Relaxed surfaces of LaTaON2 (Ima2)

Miller indices refer to the conventional cell with roughly a = 7.9 Å, b = 5.8 Å, c = 5.8 Å. A slab's termination, or an adsorbate's site, needn't be the most stable one. Unless it was free, the lattice is the bulk crystal's, which may come from another functional.

A (211) slab (8 La, 16 N, 8 O and 8 Ta atoms), relaxed in r2SCAN+rVV10 with the first 16 atoms held:
40
Lattice="5.6763 0 0 -0.0153 8.1715 0 0 0 26.5265" pbc="T T F"
N 4.916 0.066 11.587
La 1.748 0.022 11.744
Ta 4.599 2.006 11.76
La 1.8 4.026 11.801
Ta 4.592 6.092 11.76
N 4.434 4.151 12.079
N 0.705 2.109 13.004
O 3.074 6.542 13.034
O 3.558 1.795 13.493
N 0.223 6.194 13.496
N 2.173 4.147 14.423
Ta 1.864 2.001 14.596
La 4.682 4.102 14.58
Ta 1.856 6.086 14.596
La 4.733 8.106 14.637
N 1.706 0.06 14.915
O 3.547 2.009 7.993
N 5.557 6.154 8.01
N 1.835 4.119 8.786
La 4.498 4.189 8.868
N 1.61 0.069 9.015
Ta 1.964 2.069 9.027
Ta 1.489 6.111 8.957
La 4.572 8.155 8.976
O 0.021 2.328 10.034
N 3.494 6.189 10.088
N 2.852 2.067 10.705
O 0.676 5.957 10.699
O 0.146 2.264 15.658
N 3.71 6.144 15.653
N 3.007 2.127 16.338
O 0.851 5.95 16.329
Ta 4.543 6.147 17.341
N 4.906 8.164 17.313
La 1.948 0.092 17.423
Ta 5.001 2.11 17.403
La 1.989 4.031 17.512
N 4.753 4.127 17.557
N 0.927 2.067 18.375
O 2.972 6.213 18.381

A (011) slab (6 La, 12 N, 6 O and 6 Ta atoms), relaxed in r2SCAN+rVV10 with the first 10 atoms held:
30
Lattice="5.6763 0 0 -0.2055 5.6725 0 0 0 26.3302" pbc="T T F"
La 1.355 1.431 11.906
N 4.397 1.709 12.032
N 0.981 4.053 12.032
La 4.149 4.21 11.987
O 2.545 0.283 13.764
Ta 4.239 1.386 13.972
Ta 1.298 4.223 13.972
N 2.931 3.122 14.077
N 5.192 5.466 14.077
O 0.08 2.66 14.424
N 3.935 1.156 7.93
N 1.517 4.534 7.93
La 1.42 1.368 8.037
La 3.887 4.463 8.04
O 5.246 3.152 9.657
N 0.245 0.304 9.925
Ta 4.167 1.479 9.915
N 2.44 2.58 9.925
Ta 1.202 4.291 9.915
O 2.885 5.429 10.242
N 3.935 1.187 16.054
N 1.486 4.533 16.054
La 1.357 1.428 16.214
La 4.094 4.263 16.187
O 5.536 2.873 17.726
Ta 4.125 1.411 17.927
Ta 1.269 4.335 17.927
N 0.109 0.07 18.028
N 2.67 2.725 18.028
O 2.779 5.531 18.324

A (301) slab (20 La, 40 N, 20 O and 20 Ta atoms), relaxed in r2SCAN+rVV10 with the first 36 atoms held:
100
Lattice="9.9408 0 0 3.3673 11.0705 0 0 0 27.6556" pbc="T T F"
N 2.596 0.721 11.768
N 4.28 6.256 11.768
Ta 4.281 1.721 11.994
Ta 5.965 7.257 11.994
N 6.221 2.642 12.341
N 7.905 8.177 12.341
La 0.993 2.661 12.602
La 2.677 8.197 12.602
O 1.844 4.998 12.663
O 3.528 10.533 12.663
N 6.793 5.494 12.963
N 8.477 11.03 12.963
Ta 7.635 3.725 13.189
Ta 9.319 9.26 13.189
N 8.734 1.88 13.537
N 10.418 7.415 13.537
La 4.381 4.775 13.797
La 6.064 10.31 13.797
O 3.787 2.361 13.858
O 5.471 7.896 13.858
N 9.305 4.728 14.159
N 10.988 10.263 14.159
Ta 9.306 0.193 14.384
Ta 10.989 5.728 14.384
N 1.305 1.113 14.732
N 2.989 6.649 14.732
La 6.018 1.133 14.993
La 7.701 6.668 14.993
O 6.869 3.469 15.054
O 8.553 9.004 15.054
N 1.877 3.966 15.354
N 3.561 9.501 15.354
Ta 2.719 2.197 15.58
Ta 4.403 7.732 15.58
N 3.818 0.352 15.927
N 5.502 5.887 15.927
N 4.729 2.143 7.919
O 10.227 2.478 7.987
N 6.42 7.799 7.961
La 9.258 0.36 8.181
N 10.371 10.362 8.405
N 8.262 4.828 8.594
Ta 6.056 1.074 8.665
Ta 7.793 6.744 8.65
La 2.638 2.325 8.903
La 4.414 7.659 9.13
O 5.411 11.032 9.103
N 7.546 2.111 9.234
O 3.868 5.313 9.187
Ta 9.316 3.426 9.398
N 9.129 7.877 9.447
Ta 10.922 8.837 9.683
N 12.825 9.646 9.704
N 11.034 4.193 10.074
La 5.946 4.123 10.163
La 7.498 9.667 10.199
O 6.782 6.442 10.291
O 5.186 0.796 10.364
N 11.755 7.088 10.391
N 9.936 1.384 10.514
Ta 2.646 5.254 10.675
Ta 4.421 10.856 10.783
N 3.697 3.347 11.083
N 5.383 8.911 11.07
O 8.584 3.857 11.348
O 10.424 9.484 11.395
La 7.682 0.833 11.596
La 9.353 6.221 11.555
La 11.083 8.879 16.145
O 8.803 0.732 16.233
O 10.431 6.467 16.222
La 9.281 3.201 16.257
N 4.368 3.146 16.526
N 6.003 8.724 16.563
Ta 7.737 9.836 16.884
Ta 6.134 4.196 16.97
N 9.652 10.549 17.146
N 7.994 5.19 17.206
O 3.381 7.388 17.336
O 1.809 1.907 17.363
La 2.963 4.967 17.412
N 6.976 2.418 17.545
La 4.395 10.637 17.516
Ta 9.587 6.206 17.936
N 8.502 7.905 17.936
Ta 7.812 0.807 18.23
N 10.569 4.384 18.194
N 12.04 9.787 18.386
O 5.26 4.877 18.512
La 6.075 7.193 18.464
O 7.2 10.435 18.636
La 4.534 1.703 18.683
N 9.571 1.37 18.928
Ta 1.094 2.702 19.005
Ta 2.738 8.114 19.009
N 10.908 7.155 19.242
La 9.574 9.3 19.469
O 6.607 0.55 19.68
N 4.462 8.31 19.704
N 2.793 2.778 19.756

A (100) slab (12 La, 24 N, 12 O and 12 Ta atoms), relaxed in r2SCAN+rVV10:
60
Lattice="5.7706 0 0 0 11.5713 0 0 0 27.4612" pbc="T T F"
O 3.197 6.193 7.776
O 0.313 8.288 7.803
La 5.662 5.958 8.158
La 2.777 8.526 8.188
N 1.454 4.235 9.145
N 4.348 10.24 9.193
Ta 2.789 5.539 9.575
Ta 5.667 8.921 9.618
N 4.524 4.406 9.695
N 1.644 10.061 9.719
Ta 0.06 2.884 9.942
N 1.513 7.082 9.968
N 4.39 7.384 9.964
Ta 2.931 11.569 9.972
N 1.594 1.433 10.175
N 4.486 1.471 10.199
O 2.873 5.331 11.707
La 5.694 5.952 11.67
La 2.773 8.556 11.734
O 0.026 9.112 11.74
La 0.067 0.035 11.807
La 2.982 2.836 11.762
O 0.298 3.402 11.769
O 3.165 11.096 11.804
N 1.613 1.463 13.315
N 4.379 7.236 13.319
N 4.5 1.446 13.484
N 1.501 7.212 13.46
Ta 2.845 5.768 13.634
Ta 0.052 2.893 13.731
Ta 5.658 8.678 13.731
Ta 2.845 0.018 13.827
N 4.5 4.34 13.977
N 1.501 10.145 14.001
N 1.613 4.323 14.146
N 4.379 10.12 14.142
O 0.298 2.383 15.692
La 2.982 2.95 15.699
La 0.067 5.751 15.654
O 3.165 6.261 15.657
O 0.026 8.245 15.721
La 2.773 8.8 15.727
O 2.873 0.455 15.754
La 5.694 11.404 15.791
N 4.486 4.315 17.262
N 1.594 4.352 17.286
Ta 0.06 2.902 17.519
Ta 2.931 5.788 17.49
N 4.39 9.973 17.497
N 1.513 10.275 17.493
N 1.644 7.296 17.742
N 4.524 1.379 17.766
Ta 5.667 8.436 17.843
Ta 2.789 0.247 17.886
N 1.454 1.551 18.316
N 4.348 7.117 18.268
La 2.777 8.831 19.273
La 5.662 11.399 19.303
O 0.313 9.069 19.658
O 3.197 11.164 19.685

A (011) slab (24 La, 48 N, 24 O and 24 Ta atoms), relaxed in r2SCAN+rVV10 with the first 56 atoms held:
120
Lattice="11.3525 0 0 -0.411 11.3451 0 0 0 27.8972" pbc="T T F"
La 1.355 1.431 11.906
La 7.031 1.431 11.906
La 1.149 7.103 11.906
La 6.825 7.103 11.906
N 4.397 1.709 12.032
N 10.073 1.709 12.032
N 0.981 4.053 12.032
N 6.657 4.053 12.032
La 4.149 4.21 11.987
La 9.825 4.21 11.987
N 4.191 7.381 12.032
N 9.867 7.381 12.032
N 0.776 9.726 12.032
N 6.452 9.726 12.032
La 3.943 9.883 11.987
La 9.619 9.883 11.987
O 2.545 0.283 13.764
O 8.221 0.283 13.764
O 2.339 5.956 13.764
O 8.015 5.956 13.764
Ta 4.239 1.386 13.972
Ta 9.915 1.386 13.972
Ta 1.298 4.223 13.972
Ta 6.974 4.223 13.972
Ta 4.033 7.059 13.972
Ta 9.709 7.059 13.972
Ta 1.092 9.895 13.972
Ta 6.769 9.895 13.972
N 2.931 3.122 14.077
N 8.608 3.122 14.077
N 5.192 5.466 14.077
N 10.869 5.466 14.077
N 2.726 8.795 14.077
N 8.402 8.795 14.077
N 4.987 11.139 14.077
N 10.663 11.139 14.077
O 0.08 2.66 14.424
O 5.757 2.66 14.424
O -0.125 8.332 14.424
O 5.551 8.332 14.424
La 4.098 4.26 15.991
La 9.774 4.26 15.991
La 3.892 9.932 15.991
La 9.568 9.932 15.991
N 3.93 1.21 16.117
N 9.606 1.21 16.117
La 1.421 1.367 16.073
La 7.097 1.367 16.073
N 1.463 4.538 16.117
N 7.14 4.538 16.117
N 3.724 6.882 16.117
N 9.4 6.882 16.117
La 1.215 7.039 16.073
La 6.892 7.039 16.073
N 1.258 10.21 16.117
N 6.934 10.21 16.117
N 3.916 0.996 7.942
N 9.604 1.182 7.923
N 1.018 4.476 7.925
N 7.353 4.56 7.942
N 9.459 6.908 7.915
N 3.77 7.329 7.925
N 1.234 10.151 7.915
N 6.962 10.213 7.923
La 1.521 1.346 7.964
La 7.082 1.381 8.036
La 9.786 4.428 8.038
La 6.916 6.94 7.964
La 1.301 6.956 8.021
La 3.725 9.914 8.038
La 9.4 10.095 8.049
O 5.328 3.073 9.622
O 10.637 8.902 9.743
Ta 4.217 1.462 9.787
O 10.868 3.198 9.805
Ta 1.311 4.222 9.798
Ta 6.897 4.242 9.787
Ta 4.034 7.046 9.798
O 4.992 8.878 9.805
N 0.241 0.348 9.933
Ta 9.894 1.457 9.857
N 2.405 2.546 9.91
N 5.749 6.013 9.91
Ta 9.691 7.101 9.862
N 7.867 8.255 9.933
Ta 1.049 9.912 9.862
Ta 6.698 9.914 9.857
N 5.932 0.313 9.962
N 8.108 2.57 9.962
N 0.012 6.029 9.979
N 2.182 8.278 9.979
O 2.791 5.52 10.217
O 8.369 11.089 10.246
O 8.559 5.451 10.283
O 2.657 11.103 10.283
O 11.156 2.913 17.729
O 5.288 8.6 17.729
O 10.972 8.579 17.706
Ta 4.033 1.428 17.988
Ta 9.95 1.365 17.962
Ta 1.268 4.349 17.964
Ta 6.925 4.427 17.988
Ta 3.906 7.084 17.964
Ta 9.668 7.056 17.956
Ta 1.094 9.936 17.956
Ta 6.791 9.861 17.962
N 0.048 0.062 18.098
N 2.601 2.684 18.093
O 5.551 2.858 18.121
N -0.076 5.79 18.096
N 5.618 5.813 18.093
N 2.417 8.375 18.096
N 8.146 8.458 18.098
N 5.844 0.131 18.325
N 8.287 2.664 18.325
O 2.807 5.505 18.383
O 8.456 5.562 18.411
O 2.543 11.202 18.411
O 8.142 11.307 18.69
La 7.045 1.417 19.692
